Relaxed surfaces of Mn3Si2Se6 (P-31c)

Miller indices refer to the conventional cell with roughly a = 6.5 Å, c = 13.7 Å. A slab's termination, or an adsorbate's site, needn't be the most stable one. Unless it was free, the lattice is the bulk crystal's, which may come from another functional.

A (10-10) slab with CO added as an adsorbate (CMn12OSe24Si8, net moment 18 μB), relaxed in r2SCAN+rVV10 with the first 22 atoms held:
46
Lattice="6.4691 0 0 0 13.3654 0 0 0 23.7124" pbc="T T F"
Se 2.055 1.558 5.747
Se 4.414 5.124 5.747
Se 1.8 8.347 5.809
Se 4.669 11.701 5.809
Mn 0.158 0.027 6.415
Mn 6.311 6.656 6.415
Mn 0 10.024 6.521
Si 3.147 1.124 7.635
Si 3.322 5.559 7.635
Si 2.996 7.829 7.732
Si 3.474 12.219 7.732
Se 5.357 1.787 7.793
Se 1.112 4.896 7.793
Se 5.208 8.445 7.983
Se 1.261 11.603 7.983
Se 2.103 1.659 9.633
Mn 0 3.341 9.65
Se 4.366 5.024 9.633
Se 2.007 8.401 9.711
Se 4.462 11.647 9.711
Mn 0.012 0.02 9.785
Mn 6.457 6.662 9.785
Mn 3.222 13.353 11.425
Se 5.241 1.722 11.502
Se 1.218 4.963 11.478
Mn 3.254 6.705 11.48
Se 5.357 8.378 11.532
Mn 3.234 10.018 11.578
Se 1.137 11.702 11.595
Se 4.444 4.982 13.209
Se 1.969 1.778 13.25
Si 0.186 5.527 13.429
Se 4.344 11.592 13.424
Si 6.227 1.16 13.484
Si 6.386 7.796 13.502
Se 2.155 8.401 13.479
Si 0.087 12.254 13.586
Mn 3.243 3.39 14.689
Mn 3.071 13.351 14.808
Mn 3.351 6.702 14.952
Se 5.186 8.298 15.346
Se 5.03 1.693 15.401
Se 1.393 5.079 15.357
Se 1.174 11.809 15.474
C 4.046 5.999 16.522
O 4.439 5.57 17.514

A (10-10) slab with CO added as an adsorbate (CMn12OSe24Si8, net moment 18 μB), relaxed in HSE06+D4 with the first 22 atoms held:
46
Lattice="6.4691 0 0 0 13.3654 0 0 0 23.7124" pbc="T T F"
Se 2.055 1.558 5.747
Se 4.414 5.124 5.747
Se 1.8 8.347 5.809
Se 4.669 11.701 5.809
Mn 0.158 0.027 6.415
Mn 6.311 6.656 6.415
Mn 0 10.024 6.521
Si 3.147 1.124 7.635
Si 3.322 5.559 7.635
Si 2.996 7.829 7.732
Si 3.474 12.219 7.732
Se 5.357 1.787 7.793
Se 1.112 4.896 7.793
Se 5.208 8.445 7.983
Se 1.261 11.603 7.983
Se 2.103 1.659 9.633
Mn 0 3.341 9.65
Se 4.366 5.024 9.633
Se 2.007 8.401 9.711
Se 4.462 11.647 9.711
Mn 0.012 0.02 9.785
Mn 6.457 6.662 9.785
Mn 3.256 6.699 11.413
Se 5.225 1.728 11.475
Se 1.249 4.949 11.494
Mn 3.239 10.032 11.534
Se 1.088 11.653 11.502
Mn 3.199 13.339 11.466
Se 5.357 8.357 11.565
Se 1.985 1.69 13.173
Se 4.527 4.927 13.216
Si 6.261 1.134 13.398
Si 0.258 5.537 13.448
Se 2.131 8.462 13.378
Se 4.318 11.626 13.439
Si 6.401 7.803 13.537
Si 0.074 12.239 13.461
Mn 3.226 3.296 14.616
Mn 3.419 6.734 14.783
Mn 3.118 13.285 14.918
Se 5.062 1.581 15.315
Se 1.254 11.702 15.292
Se 1.439 5.007 15.358
Se 5.337 8.278 15.422
C 2.371 0.643 16.468
O 1.953 1.083 17.433
